Relaxed structures from a DFT study of As on O's site in SiO2 (P3221)

They can include metastable forms and reference structures, such as a clean host or a free molecule. Learned potentials proposed many of the starting structures, and made any amorphous part.

A periodic cell (AsO95Si48, charge +1), relaxed in r2SCAN:
144
Lattice="-12.2978 4.2601 0 -2.4596 -12.7802 0 7.3787 4.2601 10.8319" pbc="T T T"
Si -13.489 -6.217 0.024
Si -3.653 -6.237 0.025
As -9.315 -0.841 0.314
O -12.03 2.426 0.45
O -7.068 -5.965 0.649
O -4.692 -10.339 0.65
O -12.023 -5.985 0.653
O -2.213 -5.992 0.706
O -4.569 -1.77 0.658
O -7.282 2.417 0.841
O -9.69 1.274 0.874
O -9.536 -6.699 1.129
O -7.028 -2.535 1.095
O -4.729 1.748 1.091
O -2.202 -10.976 1.181
O -4.643 -6.748 1.189
O -12.089 -2.526 1.218
O -2.13 -2.473 1.181
Si -11.089 1.872 1.629
Si -3.676 -10.8 1.816
Si -10.987 -6.477 1.788
Si -6.097 -6.491 1.827
Si -3.59 -2.272 1.844
Si -1.258 -6.544 1.879
Si -6.115 1.958 1.87
Si -8.363 -2.245 1.954
O 0.613 -3.691 2.34
O -9.084 -3.626 2.337
O -11.451 -7.882 2.415
O -6.634 -7.878 2.445
O -1.775 -7.946 2.458
O -4.1 -3.665 2.473
O -6.542 0.55 2.542
O -1.677 0.58 2.479
O -10.753 3.024 2.686
O -3.666 -9.68 2.981
O -10.931 -5.366 2.96
O -6.025 -5.37 2.994
O -3.553 -1.16 3.016
O -5.999 3.096 2.998
O -1.151 -5.465 3.078
O -8.181 -1.375 3.279
Si -9.954 4.191 3.486
Si -2.685 -8.581 3.634
Si -7.54 -8.513 3.62
Si -5.052 -4.258 3.643
Si -0.211 -4.273 3.619
Si -9.973 -4.228 3.57
Si -2.617 -0.012 3.656
Si -7.391 -0.056 3.775
O -10.86 -3.054 4.219
O -8.526 0.993 4.23
O 1.348 1.009 4.159
O -8.496 -7.379 4.25
O -3.568 -7.43 4.33
O -5.945 -3.068 4.276
O -1.118 -3.126 4.289
O -3.549 1.146 4.286
O -1.707 -9.26 4.721
O -8.995 -4.839 4.7
O 0.872 -4.803 4.691
O -9.075 3.53 4.66
O -4.146 -4.906 4.811
O -1.698 -0.633 4.834
O -4.127 3.668 4.778
O -6.422 -0.545 4.966
Si 1.301 2.134 5.33
Si -8.552 2.173 5.338
Si -8.518 -6.224 5.38
Si 1.393 -6.175 5.367
Si -3.596 2.292 5.428
Si -3.617 -6.283 5.464
Si -5.989 -2.015 5.505
Si -1.143 -2.009 5.465
O -7.032 2.345 5.829
O -7.05 -6.023 6.017
O 0.354 -1.773 6.017
O -9.449 -1.691 6.017
O 2.759 2.401 5.967
O -2.124 2.54 6.042
O -2.149 -6.015 6.075
O -4.531 -1.88 6.162
O 0.381 -6.623 6.532
O 0.308 1.624 6.501
O -4.614 -6.768 6.644
O -7.035 -2.522 6.624
O 2.811 -2.497 6.585
O -4.584 1.837 6.631
O -7.058 6.107 6.564
O -2.069 -2.509 6.696
Si -6.112 2.034 7.113
Si -6.091 -6.49 7.228
Si -1.074 -6.464 7.192
Si -8.505 -2.225 7.219
Si 1.342 -2.25 7.207
Si -1.105 2.003 7.172
Si 3.761 2.021 7.178
Si -3.531 -2.299 7.351
O -1.457 -7.918 7.779
O 3.209 -7.85 7.847
O 3.298 0.628 7.848
O 0.817 -3.624 7.863
O -6.573 0.712 7.907
O -1.705 0.69 7.882
O -4.191 4.949 7.945
O -4.011 -3.661 8.077
O -6.278 3.327 8.066
O -6.04 -5.325 8.346
O -0.911 3.153 8.297
O 3.771 3.178 8.312
O -1.062 -5.369 8.384
O 3.859 -5.355 8.37
O 1.398 -1.117 8.355
O -3.526 -1.112 8.453
Si 0.042 4.291 8.927
Si -5.379 4.371 8.877
Si 2.232 -8.456 8.982
Si -0.141 -4.207 9.024
Si 2.345 0.017 8.996
Si -7.529 0.055 9.034
Si -5.111 -4.255 9.102
Si -2.602 0.056 9.056
O -0.849 5.547 9.464
O -6.272 5.555 9.502
O 1.283 -7.303 9.59
O -1.075 -3.04 9.639
O 1.413 1.187 9.606
O -6.039 -3.087 9.701
O 3.812 -3.085 9.684
O -3.527 1.215 9.724
O -4.766 3.565 10.135
O 0.754 -4.815 10.227
O -6.602 -0.568 10.202
O 3.23 -0.589 10.204
O -1.636 -0.524 10.207
O 0.916 3.686 10.153
O 5.583 3.736 10.208
O -4.35 -4.987 10.35
Si 1.235 -6.241 10.809
Si -1.136 -1.933 10.819
Si 1.386 2.275 10.789
Si 6.111 2.317 10.754
Si -3.954 2.352 10.779
Si -1.184 6.421 10.764

A periodic cell (AsO95Si48, net moment 1 μB), relaxed in r2SCAN:
144
Lattice="-12.2978 4.2601 0 -2.4596 -12.7802 0 7.3787 4.2601 10.8319" pbc="T T T"
Si -6.098 -10.505 0.012
Si -3.67 -6.256 0.02
Si -8.559 -6.24 0.004
Si -5.992 -2.018 0.012
As -9.409 -1.043 0.456
O -11.987 2.46 0.491
O -4.509 -1.79 0.599
O -4.639 -10.276 0.656
O -12.011 -5.972 0.658
O -7.113 -5.985 0.665
O -2.236 -6.02 0.704
O -7.04 2.569 0.69
O -9.563 -6.786 1.146
O -12.127 -2.707 1.132
O -9.521 1.899 1.111
O -2.174 -10.99 1.15
O -4.676 -6.772 1.167
O -6.871 -2.612 1.241
O -2.091 -2.493 1.202
O -4.621 1.721 1.173
Si -11.011 2.043 1.708
Si -3.634 -10.792 1.811
Si -1.226 -6.573 1.833
Si -11.011 -6.518 1.802
Si -6.117 -6.498 1.827
Si -3.566 -2.278 1.821
Si -6.069 1.981 1.838
Si -8.331 -2.386 1.922
O -11.485 0.636 2.349
O -11.558 -7.903 2.415
O -8.947 -3.79 2.435
O -6.64 0.593 2.445
O -1.674 0.589 2.439
O -6.644 -7.882 2.459
O -1.788 -7.913 2.513
O -4.088 -3.659 2.472
O 1.261 -1.093 2.869
O -3.6 -9.712 3.015
O -10.908 -5.431 2.995
O -6.013 -5.378 2.988
O -1.018 -5.43 2.951
O -3.548 -1.15 2.981
O -5.972 3.067 3.028
O -8.212 -1.418 3.221
Si -0.085 -4.257 3.539
Si -7.525 -8.532 3.643
Si -9.94 -4.299 3.611
Si -5.051 -4.254 3.632
Si -2.598 -0.013 3.623
Si -10.049 4.245 3.555
Si -2.693 -8.557 3.677
Si -7.467 -0.064 3.673
O -10.841 -3.097 4.197
O -1.028 -3.121 4.185
O -8.577 0.985 4.201
O -8.474 -7.406 4.302
O -3.639 -7.431 4.332
O -5.958 -3.077 4.262
O -3.515 1.138 4.283
O 1.359 1.13 4.254
O 0.885 -4.847 4.691
O -9.124 3.532 4.669
O -1.724 -9.164 4.819
O -9.04 -4.892 4.814
O -4.149 -4.904 4.807
O -1.661 -0.646 4.781
O -4.086 3.659 4.783
O -6.459 -0.517 4.857
Si -8.585 2.161 5.312
Si 1.373 -6.232 5.358
Si -6.005 -1.961 5.433
Si -1.111 -2.038 5.379
Si 1.301 2.236 5.43
Si -3.587 2.271 5.436
Si -8.523 -6.276 5.455
Si -3.646 -6.286 5.474
O -7.066 2.343 5.806
O -4.528 -1.759 6.038
O 0.343 -1.794 6.029
O -9.482 -1.748 6.038
O 2.768 2.493 6.045
O -2.165 -6.07 6.071
O -7.069 -6.048 6.11
O -2.133 2.509 6.089
O 0.34 -6.702 6.507
O -2.097 -2.601 6.531
O -7.02 -2.461 6.591
O 2.797 -2.514 6.577
O 0.321 1.71 6.604
O -4.617 1.815 6.597
O -7.072 6.024 6.616
O -4.621 -6.761 6.672
Si -6.14 2.036 7.087
Si -1.1 -6.51 7.204
Si -3.546 -2.328 7.181
Si 1.335 -2.27 7.214
Si -8.492 -2.237 7.216
Si 3.762 2.023 7.232
Si -6.085 -6.526 7.302
Si -1.122 2.025 7.252
O -4.15 -3.687 7.794
O -1.513 -7.912 7.887
O -9.024 -3.612 7.874
O 0.829 -3.643 7.885
O 3.245 0.64 7.873
O -6.606 0.711 7.878
O -1.677 0.676 7.933
O -6.288 3.336 8.032
O -4.156 4.887 7.98
O -6.021 -5.388 8.447
O -1.058 -5.376 8.357
O 3.851 -5.365 8.367
O -3.444 -1.242 8.362
O 1.38 -1.133 8.359
O -0.994 3.196 8.359
O 3.821 3.171 8.366
Si -5.343 4.293 8.909
Si 2.296 -8.468 9.019
Si -5.059 -4.226 9.017
Si -0.143 -4.234 9.034
Si -2.633 -0.026 9.025
Si 2.303 0.01 9.018
Si -7.536 0.05 9.021
Si -0.036 4.306 9.041
O 1.354 -7.31 9.63
O -5.979 -3.061 9.65
O -1.079 -3.067 9.64
O -3.727 1.018 9.582
O 1.366 1.162 9.643
O -6.196 5.497 9.562
O -0.916 5.54 9.61
O 3.797 -3.098 9.674
O -4.76 3.397 10.101
O -4.067 -4.779 10.166
O 0.739 -4.849 10.243
O -6.601 -0.571 10.185
O -1.718 -0.581 10.235
O 3.208 -0.605 10.208
O 0.851 3.643 10.232
O 5.645 3.707 10.229
Si -3.926 2.157 10.71
Si -6.081 -1.956 10.827
Si 6.177 2.291 10.788
Si -1.087 6.618 10.806

A periodic cell (AsO95Si48, charge -1), relaxed in r2SCAN:
144
Lattice="-12.2978 4.2601 0 -2.4596 -12.7802 0 7.3787 4.2601 10.8319" pbc="T T T"
Si -8.507 -6.286 0.012
Si -3.603 -6.277 0
Si -11.011 -2.008 0.037
Si -6.05 -2.02 0.049
Si -13.48 -6.28 0.106
O -4.556 -10.317 0.623
O -11.965 -6.055 0.617
O -2.148 -6.017 0.641
O -9.541 -1.755 0.648
O -11.975 2.453 0.633
O -7.026 2.59 0.56
O -7.065 -5.947 0.666
O -4.611 -1.775 0.727
O -9.464 1.811 1.039
O -4.592 1.808 1.14
O -9.501 -6.733 1.211
O -4.609 -6.743 1.175
O -12.009 -2.511 1.211
O -7.075 -2.53 1.185
O -2.143 -2.493 1.15
O -2.101 -10.832 1.396
Si -10.903 1.964 1.741
Si -6.066 2.056 1.745
Si -10.977 -6.515 1.811
Si -6.066 -6.481 1.817
Si -1.17 -6.478 1.842
Si -8.537 -2.26 1.803
Si -3.632 -10.732 1.876
Si -3.567 -2.27 1.862
O -11.295 0.507 2.328
O -9.047 -3.65 2.439
O -6.65 0.683 2.365
O -11.487 -7.894 2.464
O -6.588 -7.87 2.451
O -1.751 -7.813 2.541
O -4.054 -3.667 2.502
O -1.665 0.641 2.474
O -1.068 -5.289 2.928
O 1.472 -1.194 2.92
O -8.481 -1.119 2.943
O -6.006 3.15 2.935
O -3.689 -9.59 3.015
O -10.954 -5.378 2.963
O -5.986 -5.371 2.988
O -3.472 -1.159 3.028
Si -0.041 -4.176 3.5
Si -7.556 0.052 3.549
Si -7.524 -8.506 3.604
Si -10.002 -4.243 3.597
Si -9.96 4.233 3.613
Si -2.692 -8.501 3.667
Si -5.027 -4.255 3.655
Si -2.553 0.003 3.67
O -0.785 -2.824 3.921
O -8.457 -7.357 4.247
O -10.915 -3.059 4.192
O -5.947 -3.073 4.247
O -8.494 1.178 4.223
O -3.525 1.139 4.285
O 1.366 1.091 4.252
O -3.652 -7.412 4.356
O -6.606 -0.56 4.691
O -1.733 -9.195 4.766
O -9.087 -4.865 4.777
O -4.154 -4.921 4.83
O 0.759 -4.828 4.751
O -1.567 -0.531 4.823
O -4.152 3.634 4.773
O -9.01 3.661 4.791
Si -0.96 -1.968 5.328
Si -8.551 -6.247 5.415
Si 1.292 -6.216 5.37
Si -6.082 -1.922 5.377
Si 1.269 2.212 5.412
Si -8.487 2.271 5.419
Si -3.602 2.268 5.436
Si -3.653 -6.287 5.515
O 0.579 -1.715 5.885
O -9.562 -1.702 6.034
O -6.993 2.475 5.996
O -2.175 -6.228 6.133
O -7.108 -6.006 6.092
O -4.683 -1.559 6.059
O -2.147 2.543 6.078
O 2.727 2.487 6.052
O 0.327 -6.803 6.516
O -7.131 -2.454 6.487
O 0.281 1.701 6.584
O -4.576 1.771 6.627
O -7.104 6.01 6.557
O -4.664 -6.71 6.703
O 2.902 -2.477 6.661
As -1.952 -3.249 6.802
Si 1.38 -2.251 7.185
Si -8.561 -2.242 7.178
Si -6.062 1.966 7.218
Si -1.171 1.972 7.238
Si 3.741 1.995 7.208
Si -1.09 -6.624 7.255
Si -6.152 -6.539 7.285
Si -3.812 -2.222 7.278
O -9.069 -3.642 7.809
O -6.609 0.584 7.84
O -4.203 4.812 7.836
O -1.531 -8.045 7.889
O 0.912 -3.645 7.861
O -4.762 -3.413 7.881
O -1.757 0.615 7.864
O 3.238 0.613 7.858
O 3.821 -5.427 8.38
O -3.765 -1.059 8.438
O 1.359 -1.132 8.365
O -6.056 3.064 8.409
O -1.044 3.078 8.414
O 3.836 3.11 8.372
O -0.92 -5.572 8.467
O -6.178 -5.504 8.526
Si 2.332 -8.532 9.001
Si -0.078 -4.279 8.986
Si -7.521 -0.04 9.021
Si -2.682 -0.036 9.024
Si 2.308 -0.013 9.021
Si -5.112 4.212 9.032
Si -0.081 4.212 9.034
Si -5.297 -4.274 9.103
O -0.985 5.426 9.585
O 1.401 -7.41 9.676
O 3.862 -3.161 9.7
O -3.551 1.132 9.726
O 1.408 1.142 9.698
O -6.035 5.368 9.666
O -0.993 -3.245 9.816
O -4.091 -4.85 10.025
O -6.237 -3.326 10.005
O 0.931 -4.869 10.13
O -1.701 -0.704 10.126
O 5.745 3.621 10.145
O -6.577 -0.693 10.159
O 3.256 -0.646 10.166
O -4.168 3.622 10.203
O 0.794 3.625 10.258
Si -1.085 6.578 10.713
Si 1.357 -6.254 10.805
Si 6.242 2.243 10.817
